Relaxed point defects in Mn3Al2Ge (P4/mmm)

Each is one defect in a periodic cell, named by the atoms that it adds and removes. Nearby atoms may have rearranged, and its site needn't be the most stable one. Unless it was free, the lattice is the bulk crystal's, which may come from another functional.

One Mn vacancy (Al36Ge18Mn53, net moment 3.3 μB), relaxed in r2SCAN:
107
Lattice="0 8.3677 0 8.3677 8.3677 0 16.7355 16.7355 -21.821" pbc="T T T"
Mn 16.735 19.525 -21.8
Mn 19.528 19.528 -21.813
Mn 16.735 22.314 -21.8
Mn 19.528 22.31 -21.813
Mn 22.31 22.31 -21.813
Mn 19.525 25.103 -21.8
Mn 22.314 25.103 -21.8
Mn 22.31 27.896 -21.813
Al 18.129 18.129 -20.038
Al 18.13 20.919 -20.026
Al 20.919 20.919 -20.022
Al 18.129 23.71 -20.038
Al 20.919 23.708 -20.026
Al 23.71 23.71 -20.038
Al 20.919 26.498 -20.026
Al 23.71 26.496 -20.038
Al 23.708 29.287 -20.026
Mn 13.961 13.961 -18.192
Mn 13.966 16.735 -18.178
Mn 13.961 19.51 -18.192
Mn 16.735 19.505 -18.178
Mn 19.51 19.51 -18.192
Mn 16.735 22.334 -18.178
Mn 19.51 22.329 -18.192
Mn 19.505 25.103 -18.178
Ge 12.552 15.336 -16.363
Ge 15.375 15.375 -16.411
Ge 12.552 18.135 -16.363
Ge 15.375 18.096 -16.411
Ge 18.096 18.096 -16.411
Ge 15.336 20.919 -16.363
Ge 18.135 20.919 -16.363
Ge 20.919 20.919 -16.385
Ge 18.096 23.743 -16.411
Mn 13.956 13.956 -14.553
Mn 13.956 19.515 -14.553
Mn 19.515 19.515 -14.553
Mn 19.515 22.324 -14.553
Mn 11.154 16.735 -14.535
Mn 13.95 16.735 -14.535
Mn 16.735 16.735 -14.511
Mn 16.735 19.521 -14.535
Mn 16.735 22.317 -14.535
Al 9.764 9.764 -12.699
Al 9.765 12.552 -12.701
Al 12.552 12.552 -12.711
Al 9.764 15.339 -12.699
Al 12.552 15.338 -12.701
Al 15.339 15.339 -12.699
Al 12.552 18.133 -12.701
Al 15.339 18.132 -12.699
Al 15.338 20.919 -12.701
Mn 11.159 11.159 -10.915
Mn 11.159 13.945 -10.915
Mn 13.945 13.945 -10.915
Mn 11.159 16.735 -10.915
Mn 13.944 16.735 -10.915
Mn 16.735 16.735 -10.917
Mn 13.945 19.526 -10.915
Mn 16.735 19.527 -10.915
Mn 16.735 22.312 -10.915
Al 9.762 9.762 -9.133
Al 9.762 12.552 -9.131
Al 12.552 12.552 -9.13
Al 9.762 15.341 -9.133
Al 12.552 15.341 -9.131
Al 15.341 15.341 -9.133
Al 12.552 18.13 -9.131
Al 15.341 18.13 -9.133
Al 15.341 20.919 -9.131
Mn 8.368 8.368 -7.29
Mn 8.368 11.157 -7.291
Mn 11.157 11.157 -7.291
Mn 8.368 13.946 -7.291
Mn 11.157 13.946 -7.291
Mn 13.946 13.946 -7.291
Mn 11.157 16.735 -7.291
Mn 13.946 16.735 -7.291
Mn 13.946 19.525 -7.291
Ge 4.184 4.184 -5.45
Ge 4.184 6.972 -5.455
Ge 6.974 6.974 -5.45
Ge 4.184 9.763 -5.455
Ge 6.974 9.762 -5.45
Ge 9.762 9.762 -5.45
Ge 6.972 12.552 -5.455
Ge 9.763 12.552 -5.455
Ge 9.762 15.342 -5.45
Mn 2.789 2.789 -3.612
Mn 2.789 5.579 -3.612
Mn 5.579 5.579 -3.612
Mn 2.79 8.368 -3.616
Mn 5.578 8.368 -3.616
Mn 8.368 8.368 -3.604
Mn 5.579 11.157 -3.612
Mn 8.368 11.158 -3.616
Mn 8.368 13.945 -3.616
Al 1.395 1.395 -1.768
Al 1.392 4.184 -1.771
Al 4.184 4.184 -1.778
Al 1.395 6.973 -1.768
Al 4.184 6.976 -1.771
Al 6.973 6.973 -1.768
Al 4.184 9.76 -1.771
Al 6.973 9.762 -1.768
Al 6.976 12.552 -1.771
Mn 8.368 8.368 -0.002

One Al vacancy (Al35Ge18Mn54, net moment 0.4 μB), relaxed in r2SCAN:
107
Lattice="0 8.3677 0 8.3677 8.3677 0 16.7355 16.7355 -21.821" pbc="T T T"
Mn 16.737 16.739 -21.804
Mn 16.735 19.546 -21.802
Mn 16.745 22.334 -21.786
Mn 19.526 22.324 -21.772
Mn 22.326 22.328 -21.787
Mn 19.544 25.105 -21.802
Mn 22.332 25.115 -21.786
Mn 22.321 27.896 -21.772
Mn 18.157 18.159 -20.068
Al 15.353 15.355 -19.993
Al 15.373 18.145 -19.979
Al 15.346 20.929 -20.001
Al 18.126 20.912 -19.998
Al 20.917 20.92 -20.018
Al 18.142 23.743 -19.979
Al 20.927 23.716 -20.001
Al 20.91 26.496 -19.998
Mn 13.933 13.936 -18.166
Mn 13.948 16.751 -18.155
Mn 16.753 16.755 -18.154
Mn 16.749 22.318 -18.155
Mn 16.727 19.558 -18.134
Mn 19.527 22.283 -18.148
Mn 19.555 25.097 -18.134
Mn 22.281 27.897 -18.148
Ge 15.347 15.349 -16.356
Ge 18.176 18.178 -16.429
Ge 18.162 20.896 -16.379
Ge 20.885 20.888 -16.383
Ge 20.894 26.532 -16.379
Ge 12.562 15.34 -16.336
Ge 15.338 18.131 -16.327
Ge 15.338 20.932 -16.336
Ge 18.129 23.708 -16.327
Mn 11.156 11.158 -14.493
Mn 11.16 13.945 -14.506
Mn 13.939 13.941 -14.524
Mn 11.16 16.744 -14.518
Mn 13.941 16.748 -14.523
Mn 16.752 16.754 -14.531
Mn 13.943 19.53 -14.506
Mn 16.742 19.53 -14.518
Mn 16.745 22.311 -14.523
Al 9.764 9.766 -12.675
Al 9.763 12.557 -12.674
Al 12.555 12.557 -12.673
Al 9.763 15.347 -12.676
Al 12.557 15.346 -12.676
Al 15.344 15.346 -12.685
Al 12.555 18.133 -12.674
Al 15.345 18.133 -12.676
Al 15.344 20.927 -12.676
Mn 8.37 8.372 -10.89
Mn 8.369 11.162 -10.89
Mn 11.16 11.162 -10.892
Mn 8.37 13.953 -10.892
Mn 11.16 13.953 -10.892
Mn 13.951 13.953 -10.889
Mn 11.16 16.739 -10.89
Mn 13.951 16.74 -10.892
Mn 13.951 19.53 -10.892
Al 9.766 9.768 -9.108
Al 9.766 12.557 -9.109
Al 12.554 12.556 -9.109
Al 9.766 15.346 -9.107
Al 12.554 15.347 -9.108
Al 15.345 15.347 -9.107
Al 12.555 18.136 -9.109
Al 15.344 18.136 -9.107
Al 15.345 20.924 -9.108
Mn 5.582 5.584 -7.269
Mn 5.582 8.373 -7.268
Mn 8.371 8.373 -7.266
Mn 5.582 11.163 -7.268
Mn 8.372 11.163 -7.267
Mn 11.16 11.162 -7.266
Mn 8.371 13.952 -7.268
Mn 11.161 13.952 -7.268
Mn 11.16 16.742 -7.267
Ge 4.19 4.192 -5.429
Ge 4.192 6.981 -5.433
Ge 6.978 6.981 -5.429
Ge 4.19 9.771 -5.43
Ge 6.979 9.77 -5.434
Ge 9.769 9.771 -5.425
Ge 6.979 12.562 -5.433
Ge 9.769 12.559 -5.43
Ge 9.768 15.349 -5.434
Mn 2.801 2.803 -3.588
Mn 2.798 5.59 -3.602
Mn 5.587 5.589 -3.588
Mn 2.801 8.375 -3.598
Mn 5.587 8.379 -3.599
Mn 8.375 8.377 -3.597
Mn 5.588 11.168 -3.602
Mn 8.373 11.171 -3.598
Mn 8.377 13.957 -3.599
Al 1.403 1.405 -1.753
Al 1.402 4.197 -1.755
Al 4.195 4.198 -1.755
Al 1.406 6.986 -1.756
Al 4.193 6.981 -1.755
Al 6.982 6.984 -1.761
Al 4.195 9.772 -1.755
Al 6.984 9.776 -1.756
Al 6.979 12.563 -1.755
Mn 2.806 2.808 -0.005

One Ge vacancy (Al36Ge17Mn54), relaxed in r2SCAN:
107
Lattice="0 8.3677 0 8.3677 8.3677 0 16.7355 16.7355 -21.821" pbc="T T T"
Mn 16.74 16.74 -21.787
Mn 16.74 19.52 -21.787
Mn 19.52 19.52 -21.787
Mn 16.737 22.314 -21.793
Mn 19.523 22.314 -21.793
Mn 22.314 22.314 -21.801
Mn 19.52 25.108 -21.787
Mn 22.314 25.105 -21.793
Mn 22.314 27.891 -21.793
Al 15.341 18.13 -19.998
Al 18.13 20.919 -19.998
Al 20.921 20.921 -20.011
Al 18.13 23.709 -19.998
Al 20.921 23.707 -20.011
Al 23.707 23.707 -20.011
Al 20.919 26.498 -19.998
Al 23.707 29.289 -20.011
Al 18.13 18.13 -19.945
Mn 13.946 13.946 -18.184
Mn 13.946 16.736 -18.162
Mn 13.946 19.525 -18.162
Mn 16.736 22.314 -18.162
Mn 19.525 22.314 -18.162
Mn 16.723 16.723 -18.137
Mn 16.723 19.537 -18.137
Mn 19.537 19.537 -18.137
Mn 19.537 25.091 -18.137
Ge 12.56 12.56 -16.366
Ge 12.56 15.333 -16.366
Ge 15.333 15.333 -16.366
Ge 15.404 18.13 -16.366
Ge 15.333 20.928 -16.366
Ge 18.13 20.857 -16.366
Ge 18.13 23.771 -16.366
Ge 20.857 26.498 -16.366
Mn 13.946 16.735 -14.569
Mn 16.723 16.723 -14.595
Mn 13.946 19.525 -14.569
Mn 16.723 19.537 -14.595
Mn 19.537 19.537 -14.595
Mn 16.735 22.314 -14.569
Mn 19.525 22.314 -14.569
Mn 19.537 25.09 -14.595
Mn 13.946 13.946 -14.547
Al 18.13 18.13 -12.786
Al 12.553 12.553 -12.72
Al 12.553 15.339 -12.72
Al 15.339 15.339 -12.72
Al 12.551 18.13 -12.733
Al 15.341 18.13 -12.733
Al 15.339 20.921 -12.72
Al 18.13 20.919 -12.733
Al 18.13 23.709 -12.733
Mn 11.152 11.152 -10.944
Mn 11.155 13.946 -10.938
Mn 13.946 13.946 -10.931
Mn 11.152 16.74 -10.944
Mn 13.946 16.737 -10.938
Mn 16.74 16.74 -10.944
Mn 13.946 19.523 -10.938
Mn 16.74 19.52 -10.944
Mn 16.737 22.314 -10.938
Al 9.762 9.762 -9.141
Al 9.762 12.549 -9.147
Al 12.55 12.55 -9.148
Al 9.762 15.343 -9.147
Al 12.55 15.343 -9.148
Al 15.343 15.343 -9.148
Al 12.549 18.13 -9.147
Al 15.343 18.13 -9.147
Al 15.343 20.918 -9.148
Mn 8.367 8.367 -7.297
Mn 8.367 11.158 -7.297
Mn 11.158 11.158 -7.297
Mn 8.368 13.946 -7.306
Mn 11.157 13.946 -7.306
Mn 13.946 13.946 -7.3
Mn 11.158 16.735 -7.297
Mn 13.946 16.735 -7.306
Mn 13.946 19.525 -7.306
Ge 4.183 4.183 -5.455
Ge 4.183 6.974 -5.455
Ge 6.974 6.974 -5.455
Ge 4.186 9.762 -5.455
Ge 6.971 9.762 -5.455
Ge 9.762 9.762 -5.455
Ge 6.974 12.551 -5.455
Ge 9.762 12.553 -5.455
Ge 9.762 15.339 -5.455
Mn 2.79 2.79 -3.613
Mn 2.789 5.578 -3.605
Mn 5.578 5.578 -3.61
Mn 2.79 8.367 -3.613
Mn 5.578 8.368 -3.605
Mn 8.367 8.367 -3.613
Mn 5.578 11.157 -3.605
Mn 8.367 11.158 -3.613
Mn 8.368 13.946 -3.605
Al 1.395 1.395 -1.77
Al 1.395 4.181 -1.764
Al 4.182 4.182 -1.762
Al 1.395 6.976 -1.764
Al 4.182 6.975 -1.762
Al 6.975 6.975 -1.762
Al 4.181 9.762 -1.764
Al 6.976 9.762 -1.764
Al 6.975 12.55 -1.762
